Relaxed structures from a DFT study of the aqueous equilibrium [Cu(H2O)6]²⁺ + C3H6NO2⁻ ⇌ [Cu(C3H6NO2)(H2O)4]⁺ + 2 H2O; ligand, in any protonation state: β-alaninate

They can include metastable forms and fragments. Learned potentials proposed many of the starting structures.

A dissolved species (3 C, 1 Cu, 14 H, 1 N and 6 O atoms, charge +1, doublet), relaxed in B3LYP-D4 in a continuum of water:
25
pbc="F F F"
Cu 0.251 -0.555 0.541
N -1.417 0.286 -0.159
C -1.237 1.637 -0.731
C -0.213 1.641 -1.859
C 1.233 1.411 -1.437
O 1.476 0.622 -0.448
O 2.149 1.974 -2.066
H -1.809 -0.344 -0.865
H -2.095 0.317 0.607
H -0.927 2.31 0.082
H -2.202 2.003 -1.117
H -0.467 0.854 -2.592
H -0.264 2.597 -2.397
O -0.806 -1.959 1.652
O 0.109 0.839 2.501
O 1.943 -1.397 1.362
O 0.179 -2.239 -1.187
H 0.646 -3.052 -0.94
H -1.463 -2.446 1.127
H 0.01 1.765 2.229
H 1.883 -2.358 1.487
H 0.656 -1.913 -1.966
H 0.945 0.82 2.992
H -1.306 -1.559 2.382
H 2.725 -1.252 0.804

A dissolved species (3 C, 1 Cu, 12 H, 1 N and 5 O atoms, charge +1, doublet), relaxed in B3LYP-D4 in a continuum of water:
22
pbc="F F F"
Cu -0.323 -0.366 0.809
N -0.83 1.089 -0.446
C 0.001 1.154 -1.667
C -0.086 -0.133 -2.475
C 0.54 -1.366 -1.835
O 1.046 -2.241 -2.558
O 0.509 -1.488 -0.55
H -1.817 0.972 -0.699
H -0.77 1.974 0.066
H 1.038 1.356 -1.361
H -0.334 1.997 -2.292
H 0.386 0.017 -3.456
H -1.146 -0.377 -2.671
O -1.581 0.421 2.238
O -0.096 -1.972 2.052
O 1.523 0.753 1.599
H -1.518 0.004 3.114
H -1.478 1.374 2.4
H 0.562 -2.593 1.697
H 0.19 -1.771 2.959
H 2.058 0.213 2.202
H 2.126 0.981 0.874

A dissolved species (3 C, 1 Cu, 10 H, 1 N and 4 O atoms, charge +1, doublet), relaxed in B3LYP-D4 in a continuum of water:
19
pbc="F F F"
Cu -0.194 1.054 -0.12
N -0.208 -0.385 1.241
C -0.214 -1.765 0.706
C 0.96 -2.009 -0.231
C 0.907 -1.254 -1.551
O 0.41 -0.057 -1.568
O 1.354 -1.775 -2.583
H -1.02 -0.242 1.851
H 0.618 -0.241 1.833
H -0.164 -2.475 1.545
H -1.17 -1.923 0.186
H 1.037 -3.081 -0.454
H 1.903 -1.721 0.271
O -0.122 2.568 -1.454
O -0.745 2.408 1.276
H -0.069 2.243 -2.369
H -0.842 3.221 -1.437
H -1.439 2.145 1.905
H -1.002 3.289 0.953

A dissolved species (3 C, 1 Cu, 16 H, 1 N and 7 O atoms, charge +1, doublet), relaxed in B3LYP-D4 in a continuum of water:
28
pbc="F F F"
Cu 0.928 0.157 -0.463
N -0.099 0.72 1.164
C -1.579 0.86 1.198
C -2.307 -0.47 1.392
C -2.323 -1.369 0.156
O -1.71 -2.478 0.204
O -2.918 -0.938 -0.872
H 0.2 0.104 1.928
H 0.314 1.633 1.377
H -1.837 1.523 2.039
H -1.903 1.359 0.274
H -3.355 -0.232 1.636
H -1.877 -1.009 2.25
O 2.195 -0.363 -1.98
O 2.896 0.394 0.857
O -0.737 0.244 -2.046
O 1.275 2.147 -1.044
O 0.859 -1.855 -0.005
H 0.454 2.613 -1.273
H 1.338 -2.039 0.819
H -1.581 -0.169 -1.749
H 2.829 0.079 1.772
H 2.027 -1.259 -2.317
H 3.621 -0.124 0.474
H -0.465 -0.265 -2.825
H 1.699 2.69 -0.359
H -0.077 -2.174 0.145
H 2.133 0.225 -2.751

A dissolved species with 12 outer waters (3 C, 1 Cu, 38 H, 1 N and 18 O atoms, charge +1, doublet), relaxed in B3LYP-D4 in a continuum of water:
61
pbc="F F F"
Cu -0.21 0.277 0.251
N -1.735 1.331 -0.499
C -1.423 2.707 -0.934
C -0.279 2.738 -1.939
C 1.083 2.388 -1.367
O 1.151 1.596 -0.358
O 2.11 2.876 -1.887
H -2.105 0.796 -1.294
H -2.471 1.346 0.211
H -1.172 3.3 -0.044
H -2.318 3.157 -1.393
H -0.48 2.034 -2.764
H -0.209 3.737 -2.393
O -1.533 -1.141 0.937
O -0.439 1.461 2.428
O 1.358 -0.828 0.984
O 0.332 -0.968 -1.889
H 0.155 -1.922 -1.709
H -2.099 -1.498 0.199
H -0.191 2.408 2.31
H 1.078 -1.767 1.151
H 1.304 -0.874 -1.835
H 0.3 1.084 2.949
H -2.144 -0.706 1.59
H 2.064 -0.864 0.284
O -2.531 -0.852 -5.717
H -3.473 -0.976 -5.914
H -2.113 -1.675 -6.016
O 3.065 -0.812 -1.098
H 3.698 -1.532 -1.231
H 3.598 0.027 -1.077
O 2.889 2.447 1.601
H 2.348 2.076 0.865
H 2.766 1.794 2.321
O -2.893 0.379 2.679
H -2.045 0.886 2.755
H -3.071 0.031 3.566
O -0.416 -3.578 -1.317
H -1.349 -3.279 -1.28
H -0.144 -3.62 -0.374
O 4.336 1.589 -0.988
H 3.561 2.108 -1.331
H 4.337 1.796 -0.037
O -2.84 -2.162 -1.17
H -2.7 -1.514 -1.912
H -3.785 -2.376 -1.16
O 0.62 3.995 2.072
H 1.512 3.587 1.964
H 0.684 4.539 2.871
O 0.215 -3.217 1.385
H -0.59 -2.67 1.497
H 0.31 -3.775 2.193
O -2.091 -0.356 -3.019
H -1.134 -0.498 -2.845
H -2.233 -0.548 -3.974
O 0.583 -4.825 3.585
H 0.747 -4.334 4.406
H -0.183 -5.387 3.788
O 1.993 0.403 3.328
H 1.883 -0.189 2.547
H 2.318 -0.153 4.052
